Relaxed crystal structures

In2Ti5N3 (R-3m), relaxed in r2SCAN:
{"group": "R-3m", "cell": {"a": 3.06, "c": 49.282}, "sites": [["In", "6c", 0, 0, 0.0953], ["Ti", "3a", 0, 0, 0], ["Ti", "6c", 0, 0, 0.1894], ["Ti", "6c", 0, 0, 0.2867], ["N", "3b", 0, 0, 0.5], ["N", "6c", 0, 0, 0.3585]]}

In2Ti5N3 (R-3m), relaxed in PBEsol:
{"group": "R-3m", "cell": {"a": 3.043, "c": 48.836}, "sites": [["In", "6c", 0, 0, 0.0953], ["Ti", "3a", 0, 0, 0], ["Ti", "6c", 0, 0, 0.1894], ["Ti", "6c", 0, 0, 0.2868], ["N", "3b", 0, 0, 0.5], ["N", "6c", 0, 0, 0.3586]]}

Ti3Ni4Zn (R-3m), relaxed in r2SCAN:
{"group": "R-3m", "cell": {"a": 4.17, "c": 20.576}, "sites": [["Ti", "3a", 0, 0, 0], ["Ti", "6c", 0, 0, 0.2442], ["Ni", "6c", 0, 0, 0.1205], ["Ni", "6c", 0, 0, 0.3676], ["Zn", "3b", 0, 0, 0.5]]}

Ti5ZnGa3 (P63/mcm), relaxed in r2SCAN:
{"group": "P6_3/mcm", "cell": {"a": 7.795, "c": 5.397}, "sites": [["Ti", "4d", "1/3", "2/3", 0], ["Ti", "6g", 0.2986, 0, 0.25], ["Zn", "2b", 0, 0, 0], ["Ga", "6g", 0.6337, 0, 0.25]]}

Ti6AuSb (Pm-3), relaxed in r2SCAN:
{"group": "Pm-3", "cell": {"a": 5.142}, "sites": [["Ti", "6f", 0.2431, 0, 0.5], ["Au", "1a", 0, 0, 0], ["Sb", "1b", 0.5, 0.5, 0.5]]}
